Relaxed surfaces of K3H2B5PO13 (P2/c)

Miller indices refer to the conventional cell with roughly a = 6.9 Å, b = 7.4 Å, c = 12.3 Å, beta = 94.1°. A slab's termination, or an adsorbate's site, needn't be the most stable one. Unless it was free, the lattice is the bulk crystal's, which may come from another functional.

A (112) slab (30 B, 12 H, 18 K, 78 O and 6 P atoms, net moment 6 μB), relaxed in r2SCAN:
144
Lattice="9.9597 0 0 -0.102 15.8648 0 0 0 28.522" pbc="T T F"
O 0.662 3.188 7.796
H 0.387 2.279 7.958
K 9.662 6.93 8.176
O 7.089 6.144 8.375
O 1.535 5.105 8.824
O 9.478 0.107 8.886
B 1.148 3.804 8.926
K 0.91 11.779 8.871
O 3.654 5.736 9.822
O 8.902 13.818 9.817
B 2.174 5.782 9.949
P 7.068 5.995 9.884
O 1.703 7.202 9.927
B 9.382 15.081 9.906
O 8.844 9.443 9.968
O 1.19 3.116 10.111
H 8.318 8.631 10.091
B 4.396 6.784 10.195
B 2.525 8.249 10.178
O 2.024 9.518 10.161
O 7.058 4.551 10.322
O 3.87 8.042 10.441
H 2.633 10.247 10.405
O 5.743 6.7 10.473
O 8.181 6.834 10.495
B 8.269 10.59 10.481
K 8.414 2.284 10.593
O 5.135 12.228 10.607
K 2.706 0.802 10.674
O 6.939 10.68 10.709
O 9.133 11.624 10.722
O 2.657 12.057 10.672
O 3.727 14.341 10.902
B 8.66 12.974 11.031
O 0.011 15.568 11.086
O 1.834 5.182 11.224
P 3.829 12.866 11.18
B 6.352 11.861 11.344
B 1.365 3.837 11.387
O 7.259 12.992 11.405
H 4.999 15.406 11.406
O 5.488 0.441 11.508
O 0.083 3.89 12.082
K 5.023 4.173 12.069
O 2.372 3.041 12.161
O 9.474 13.486 12.157
B 0.098 14.706 12.181
K 6.018 8.71 12.316
K 0.104 6.875 12.377
B 6.14 0.765 12.669
O 6.64 2.037 12.701
O 6.033 11.503 12.742
O 3.925 12.709 12.76
K 1.259 11.344 12.897
H 1.347 0.106 13.285
O 0.783 15.096 13.285
O 8.852 2.482 13.505
B 9.738 3.635 13.477
O 4.106 10.434 13.486
B 4.776 11.727 13.46
P 2.356 2.735 13.709
O 6.184 15.77 13.725
B 7.423 2.546 13.828
O 2.392 1.235 13.861
O 4.125 6.011 13.911
O 6.97 3.909 14.095
O 9.169 4.843 14.088
H 3.612 5.188 14.066
O 7.9 8.668 14.138
K 7.65 13.219 14.178
O 1.001 3.313 14.266
B 7.816 4.963 14.259
B 3.548 7.202 14.263
O 0.404 8.852 14.256
K 3.612 14.81 14.344
O 3.464 3.496 14.384
O 2.196 7.322 14.434
O 4.395 8.255 14.427
H 7.752 6.977 14.456
O 7.24 6.153 14.611
B 3.941 9.619 14.694
O 8.972 10.929 14.661
P 9.008 9.429 14.813
O 5.079 12.259 14.797
O 7.258 1.73 15.036
B 1.627 8.529 15.045
O 2.512 9.682 15.018
B 6.588 0.438 15.062
H 0.058 12.058 15.237
O 0.52 12.933 15.237
K 0.146 0.821 15.625
O 5.332 0.662 15.78
O 4.724 10.128 15.821
O 7.337 15.321 15.762
B 5.224 11.4 15.853
K 1.301 5.29 16.145
K 5.347 3.455 16.206
B 1.205 13.323 16.341
O 1.321 8.274 16.44
O 8.993 9.124 16.361
O 1.788 14.543 16.365
K 6.341 7.991 16.453
O 5.877 11.723 17.014
B 0.04 8.327 17.135
H 6.263 12.623 17.116
O 4.003 15.037 17.117
B 5.012 0.303 17.178
O 9.53 6.982 17.299
P 7.434 15.163 17.342
O 1.292 12.461 17.436
B 2.602 15.055 17.491
O 7.535 13.688 17.62
O 2.231 0.541 17.8
O 4.425 1.485 17.813
K 8.659 11.363 17.848
O 8.707 0.108 17.85
K 2.95 9.88 17.929
O 6.128 15.801 17.915
B 3.095 1.574 18.041
O 3.184 5.33 18.027
O 5.621 5.464 18.049
H 8.732 1.917 18.117
O 7.494 4.123 18.081
O 4.306 7.613 18.2
B 8.839 3.915 18.344
B 6.968 5.38 18.327
O 9.34 2.646 18.361
H 3.046 3.533 18.431
O 0.214 9.049 18.411
O 2.52 2.722 18.554
O 9.661 4.963 18.595
P 4.296 6.169 18.638
B 9.19 6.383 18.573
B 1.88 12.948 18.616
O 7.71 6.429 18.7
O 2.361 14.211 18.705
B 0.256 8.36 19.596
O 1.886 12.058 19.636
K 0.494 0.386 19.651
O 9.829 7.059 19.698
O 4.276 6.021 20.147
K 1.702 5.234 20.346
H 1.018 9.885 20.564
O 0.743 8.976 20.726

A (213) slab (50 B, 20 H, 30 K, 130 O and 10 P atoms, net moment 10 μB), relaxed in r2SCAN with the first 126 atoms held:
240
Lattice="15.8651 0 0 3.3585 15.6435 0 0 0 30.124" pbc="T T F"
K 14.836 3.378 12.019
K 8.582 11.2 12.019
B 0.545 0.32 12.057
O 12.28 1.883 12.071
O 8.26 2.586 12.105
B 7.211 3.459 12.093
B 3.76 7.313 12.101
O 17.931 10.514 12.063
B 16.656 10.979 12.214
O 2.608 8.189 12.265
O 11.486 11.133 12.281
B 9.628 2.988 12.411
O 7.348 4.767 12.481
O 3.399 5.949 12.551
O 18.817 14.947 12.56
O 8.884 6.543 12.793
O 12.69 13.189 12.784
O 4.936 7.725 12.862
B 2.655 9.504 12.933
O 0.797 1.359 13.063
B 11.492 1.513 13.13
O 9.675 4.303 13.079
B 8.523 5.179 13.242
O 4.023 9.906 13.239
K 3.701 1.292 13.325
O 10.218 1.977 13.281
B 5.072 9.033 13.251
K 13.313 9.114 13.325
O 15.868 10.609 13.273
B 11.738 12.172 13.287
O 11.053 7.705 13.406
O 8.818 8.938 13.407
O 10.454 12.808 13.546
K 8.053 0.131 13.554
O 12.915 5.857 13.634
H 7.08 9.006 13.55
P 9.574 7.665 13.669
O 6.268 9.539 13.677
H 12.077 6.343 13.78
H 12.777 0.174 13.954
O 11.938 0.66 14.1
O 6.079 12.621 14.057
P 18.639 14.495 14.065
K 16.801 6.386 14.18
O 17.758 9.352 14.188
H 5.267 13.154 14.184
O 3.529 13.222 14.327
O 17.159 14.455 14.328
K 5.288 5.225 14.409
B 16.474 9.989 14.447
K 14.9 13.047 14.409
B 0.466 1.338 14.492
O 14.636 4.539 14.453
O 12.344 11.551 14.461
O 8.324 12.255 14.495
B 7.275 13.127 14.483
B 13.362 5.004 14.604
O 15.179 2.214 14.655
O 8.191 5.158 14.671
B 9.692 12.656 14.801
O 7.412 14.435 14.872
O 3.463 15.618 14.941
O 15.523 8.972 14.95
O 5.59 0.568 15.183
O 9.395 7.213 15.174
O 1.641 1.75 15.253
B 15.226 3.529 15.323
O 16.726 11.027 15.453
B 11.556 11.182 15.52
O 9.739 13.971 15.469
B 1.778 3.058 15.641
O 16.594 3.931 15.629
B 8.587 14.847 15.632
K 10.018 3.138 15.715
O 12.573 4.634 15.663
B 8.443 6.197 15.677
K 3.765 10.961 15.715
O 10.282 11.646 15.671
O 7.759 1.73 15.796
O 5.523 2.963 15.797
H 3.786 3.031 15.94
O 7.16 6.833 15.936
K 8.117 9.799 15.944
O 12.979 15.525 16.024
P 6.279 1.69 16.059
O 2.974 3.564 16.067
H 8.783 0.368 16.17
H 12.841 9.843 16.344
O 2.784 6.646 16.447
P 15.344 8.52 16.455
O 12.002 10.328 16.49
K 13.507 0.411 16.57
O 14.464 3.377 16.578
H 1.973 7.179 16.574
O 16.1 7.247 16.718
O 13.864 8.48 16.718
B 13.18 4.014 16.837
K 11.605 7.072 16.799
O 14.7 14.208 16.843
K 5.352 14.893 16.799
O 9.05 5.576 16.851
O 5.03 6.28 16.885
B 3.981 7.152 16.873
B 16.395 11.007 16.882
O 15.243 11.882 17.045
B 13.426 14.672 16.994
O 8.255 14.827 17.062
B 6.398 6.681 17.191
O 12.228 2.997 17.34
O 4.117 8.46 17.262
O 16.033 9.642 17.331
O 6.101 1.238 17.564
O 5.654 10.236 17.573
O 17.57 11.418 17.643
B 15.29 13.197 17.713
O 13.432 5.052 17.843
B 8.261 5.207 17.91
O 6.445 7.996 17.859
B 5.293 8.872 18.023
B 17.707 12.726 18.031
O 16.658 13.599 18.019
B 5.149 0.221 18.067
K 16.336 4.986 18.105
O 6.987 5.671 18.061
K 10.082 12.807 18.105
O 12.638 14.303 18.053
O 5.96 11.197 7.715
O 16.006 2.062 8.805
H 15.114 2.363 9
O 5.165 5.707 9.192
P 5.944 10.807 9.201
K 3.91 2.631 9.448
H 8.43 9.345 9.419
O 9.216 8.778 9.532
O 6.659 9.518 9.468
O 1.921 0.777 9.6
O 4.504 10.901 9.637
K 2.417 9.27 9.697
B 0.65 1.226 9.773
K 8.534 1.398 9.811
B 10.418 9.343 9.84
O 15.853 8.099 9.886
O 11.463 8.416 9.889
O 5.865 14.084 9.933
B 4.168 6.072 9.97
O 6.813 11.885 10.024
O 10.631 10.646 10.128
B 6.902 13.262 10.121
O 3.084 5.17 10.193
B 12.689 8.842 10.342
O 12.632 3.492 10.37
O 12.272 12.407 10.405
O 13.585 7.812 10.539
O 8.15 13.689 10.542
B 5.879 15.455 10.512
B 14.913 7.474 10.621
O 3.934 0.258 10.718
O 4.136 7.266 10.653
O 12.937 10.103 10.726
B 8.349 15.053 10.696
K 7 7.212 10.765
H 10.369 14.943 10.834
O 9.606 15.565 10.815
O 15.76 0.905 10.872
B 11.824 11.098 10.873
O 14.375 13.707 11.043
O 12.11 14.836 10.973
K 16.626 14.971 11.04
B 11.778 2.85 11.137
O 10.407 3.087 11.146
K 11.429 5.888 11.163
O 16.284 11.889 11.262
H 15.397 12.312 11.271
P 12.889 13.568 11.25
H 16.091 5.997 11.444
O 15.217 6.463 11.478
O 6.024 2.951 11.628
P 2.74 4.797 11.713
H 5.2 3.452 11.804
K 4.199 12.369 11.845
O 5.187 15.366 11.784
O 1.254 4.781 11.881
O 3.476 3.526 12.033
O 5.577 12.66 18.091
O 7.799 11.404 18.243
O 3.866 0.819 18.34
K 4.854 3.816 18.279
H 3.853 12.733 18.32
P 6.313 11.388 18.411
O 3.029 13.234 18.496
O 9.701 9.723 18.646
H 8.827 10.188 18.681
P 12.029 2.617 18.874
H 9.521 3.873 18.853
O 8.634 4.296 18.862
K 13.488 10.297 18.961
O 14.511 13.098 18.978
B 13.14 13.336 18.987
K 8.292 1.214 19.084
O 10.543 2.478 19.081
O 12.808 1.349 19.151
O 15.312 0.62 19.309
H 14.548 1.243 19.29
B 13.094 5.087 19.251
O 9.158 15.281 19.252
O 1.76 0.283 19.406
B 0.703 1.132 19.428
O 11.981 6.082 19.398
K 2.052 8.973 19.359
B 10.004 8.711 19.503
O 4.917 8.919 19.471
B 3.174 0.73 19.612
O 0.903 2.496 19.582
O 11.333 8.374 19.585
O 12.646 3.779 19.719
B 12.228 7.343 19.782
O 12.286 12.693 19.754
O 5.969 11.015 19.931
B 2.151 2.924 20.003
O 14.287 5.539 19.996
O 2.24 4.3 20.101
O 3.188 2.101 20.191
O 13.455 7.769 20.235
O 9.065 8.086 20.238
B 4.885 10.113 20.154
B 14.5 6.843 20.284
K 16.384 14.787 20.313
K 6.635 6.915 20.427
B 8.403 14.959 20.351
O 4.548 5.285 20.488
O 7.131 15.408 20.524
O 15.701 7.407 20.592
O 2.393 6.667 20.656
H 16.488 6.84 20.705
K 5.142 13.554 20.676
P 3.108 5.379 20.923
O 3.888 10.478 20.932
H 9.804 13.822 21.124
O 8.912 14.124 21.319
O 3.092 4.989 22.409
